Relaxed crystal structures

NiRuF6 (R-3), relaxed in PBE:
{"group": "R-3", "cell": {"a": 5.118, "c": 13.689}, "sites": [["Ru", "3a", 0, 0, 0], ["Ni", "3b", 0, 0, 0.5], ["F", "18f", 0.2896, 0.3247, 0.0828]]}

Mg2RuH6 (Fm-3m), relaxed in PBE:
{"group": "Fm-3m", "cell": {"a": 6.638}, "sites": [["Ru", "4a", 0, 0, 0], ["Mg", "8c", 0.25, 0.25, 0.25], ["H", "24e", 0.2533, 0, 0]]}

CoRuF6 (R-3), relaxed in PBE:
{"group": "R-3", "cell": {"a": 5.254, "c": 13.666}, "sites": [["Ru", "3a", 0, 0, 0], ["Co", "3b", 0, 0, 0.5], ["F", "18f", 0.2705, 0.3283, 0.0822]]}

CoRuF6 (P312), relaxed in PBE:
{"group": "P312", "cell": {"a": 5.462, "c": 5.337}, "sites": [["Ru", "1c", "1/3", "2/3", 0], ["Co", "1e", "2/3", "1/3", 0], ["F", "6l", 0.3659, 0.9881, 0.1904]]}

K2RuCl6 (Fm-3m), relaxed in PBE:
{"group": "Fm-3m", "cell": {"a": 9.955}, "sites": [["Ru", "4a", 0, 0, 0], ["K", "8c", 0.25, 0.25, 0.25], ["Cl", "24e", 0.2355, 0, 0]]}

RuCl2F2 (R-3), relaxed in PBE:
{"group": "R-3", "cell": {"a": 12.864, "c": 6.416}, "sites": [["Ru", "9e", 0.5, 0, 0], ["Cl", "18f", 0.1968, 0.2413, 0.6336], ["F", "18f", 0.2201, 0.0498, 0.8431]]}

AgRuF6 (R-3), relaxed in PBE:
{"group": "R-3", "cell": {"a": 5.609, "c": 15.063}, "sites": [["Ru", "3a", 0, 0, 0], ["Ag", "3b", 0, 0, 0.5], ["F", "18f", 0.2649, 0.285, 0.0728]]}
